Relaxed structures: P-4m2 AlGaAs2(112) [zincblende (110)] on P42/mnm SnO2(100)

1 cell of AlGaAs2(112) on 3 of SnO2(100), with [1-10] along [01-1]; the film is strained by +2.9% and −1.9% in the plane and −0.3% along its normal. The learned potential PET-MAD placed the film on the substrate, for up to three pairs of terminations. DFT then relaxed up to 6 Å on each side of the interface, with the rest of the substrate held and the rest of the film rigid, and the same atoms of each slab alone.

The interface (11 Al, 22 As, 11 Ga, 48 O and 24 Sn atoms), relaxed in r2SCAN+rVV10:
116
Lattice="3.2048 4.7519 0 -6.4097 4.7519 0 0 0 53.76" pbc="T T F"
O -0.001 1.725 6.63
O -3.206 6.477 6.63
O -0.001 6.477 6.63
Sn -1.603 2.321 7.664
Sn -4.808 7.073 7.664
Sn -1.603 7.073 7.664
O -3.205 3.425 8.524
O 0 3.425 8.524
O -3.205 8.177 8.524
O -4.809 5.725 9.181
O -1.604 5.725 9.181
O 1.601 5.725 9.181
Sn -0.001 0.005 10.066
Sn -3.206 4.757 10.066
Sn -0.001 4.757 10.066
O -4.809 3.822 10.974
O -1.604 3.822 10.974
O 1.601 3.822 10.974
O 0 1.451 11.525
O -3.205 6.203 11.525
O 0 6.203 11.525
Sn -1.602 2.376 12.438
Sn 1.602 2.376 12.438
Sn -1.602 7.128 12.438
O -3.205 3.299 13.361
O 0 3.3 13.361
O -3.205 8.052 13.361
O -4.807 5.676 13.89
O -1.602 5.676 13.89
O 1.602 5.676 13.89
Sn 0 0 14.814
Sn -3.205 4.752 14.814
Sn 0 4.752 14.814
O -4.807 3.828 15.737
O -1.602 3.828 15.737
O 1.602 3.828 15.737
O 0 1.452 16.266
O -3.205 6.204 16.266
O 0 6.204 16.266
Sn -1.602 2.376 17.19
Sn 1.602 2.376 17.19
Sn -1.602 7.128 17.19
O -3.205 3.299 18.113
O 0 3.3 18.113
O -3.205 8.052 18.113
O -4.807 5.676 18.642
O -1.602 5.676 18.642
O 1.602 5.676 18.642
Sn 0 0 19.566
Sn -3.205 4.752 19.566
Sn 0 4.752 19.566
O -4.803 3.829 20.502
O 1.603 3.847 20.486
O -1.604 3.856 20.529
O -0.023 1.466 21.003
O 0.029 6.193 21.041
O -3.205 6.25 20.951
Sn 1.594 2.387 21.887
Sn -1.599 7.069 21.921
Sn -1.593 2.403 21.989
O -3.258 3.242 22.923
O 0.046 3.281 22.927
O -3.19 7.994 22.883
O -4.739 5.606 23.206
O -1.676 5.644 23.42
O 1.663 5.746 23.478
Sn -6.34 4.79 24.14
Sn -3.195 4.732 24.329
Sn 0.004 4.688 24.541
O -2.101 3.521 25.497
O 2.022 3.904 25.467
O -4.834 4.829 25.538
Al -2.436 2.424 26.827
As -1.625 6.71 26.874
As 1.967 4.831 27.111
Ga -5.266 4.276 27.345
As -1.427 3.32 28.924
Al 1.004 3.338 28.907
Ga -2.053 5.703 29.014
As -4.488 5.785 29.05
As 1.823 4.529 30.927
Ga -2.121 2.142 30.964
Al -5.35 4.538 30.975
As -1.341 6.944 30.992
Ga 1.074 3.334 32.961
As -1.36 3.363 32.958
As -4.553 5.723 32.959
Al -2.124 5.719 32.956
Al -2.13 2.159 34.952
Ga -5.341 4.526 34.957
As 1.839 4.555 34.953
As -1.354 6.915 34.955
Al 1.069 3.352 36.948
As -4.577 5.748 36.949
As -1.36 3.355 36.951
Ga -2.142 5.718 36.953
Ga -2.148 2.159 38.949
Al -5.346 4.544 38.944
As 1.839 4.548 38.947
As -1.378 6.94 38.945
As -1.384 3.38 40.941
Ga 1.051 3.351 40.945
As -4.576 5.74 40.943
Al -2.148 5.737 40.939
Al -2.144 2.155 42.912
Ga -5.366 4.527 42.924
As -1.375 6.917 42.943
As 1.808 4.538 42.958
As -1.366 3.377 44.902
As -4.583 5.758 44.924
Al 1.067 3.365 45.022
Ga -2.15 5.743 45
Ga -2.401 1.832 46.456
Al -5.594 4.194 46.471
As 1.721 4.443 47.133
As -1.492 6.788 47.142

The strained slab of P-4m2 AlGaAs2(112) [zincblende (110)] alone (11 Al, 22 As and 11 Ga atoms), relaxed in r2SCAN+rVV10:
44
Lattice="3.2048 4.7519 0 -6.4097 4.7519 0 0 0 33.6" pbc="T T F"
As 1.754 4.434 6.606
As -1.468 6.793 6.6
Al -2.374 1.822 7.291
Ga -5.562 4.193 7.285
Al 1.09 3.369 8.725
Ga -2.116 5.734 8.742
As -1.345 3.374 8.83
As -4.553 5.757 8.835
Ga -2.123 2.139 10.835
Al -5.325 4.526 10.832
As 1.85 4.523 10.791
As -1.36 6.915 10.795
Ga 1.089 3.337 12.812
As -1.346 3.366 12.808
As -4.538 5.726 12.81
Al -2.109 5.722 12.806
Al -2.115 2.163 14.802
Ga -5.327 4.529 14.808
As 1.853 4.559 14.804
As -1.339 6.918 14.806
As -1.345 3.359 16.802
Al 1.084 3.355 16.798
Ga -2.128 5.722 16.803
As -4.562 5.751 16.8
Ga -2.134 2.162 18.799
Al -5.332 4.548 18.794
As 1.854 4.551 18.797
As -1.363 6.943 18.796
As -1.369 3.384 20.792
Ga 1.065 3.354 20.795
As -4.562 5.743 20.793
Al -2.133 5.74 20.79
Al -2.129 2.158 22.763
Ga -5.351 4.53 22.774
As 1.823 4.541 22.808
As -1.36 6.92 22.794
As -1.352 3.38 24.753
As -4.568 5.761 24.774
Al 1.081 3.368 24.872
Ga -2.135 5.746 24.851
Ga -2.387 1.835 26.306
Al -5.58 4.198 26.322
As 1.736 4.446 26.984
As -1.477 6.791 26.993
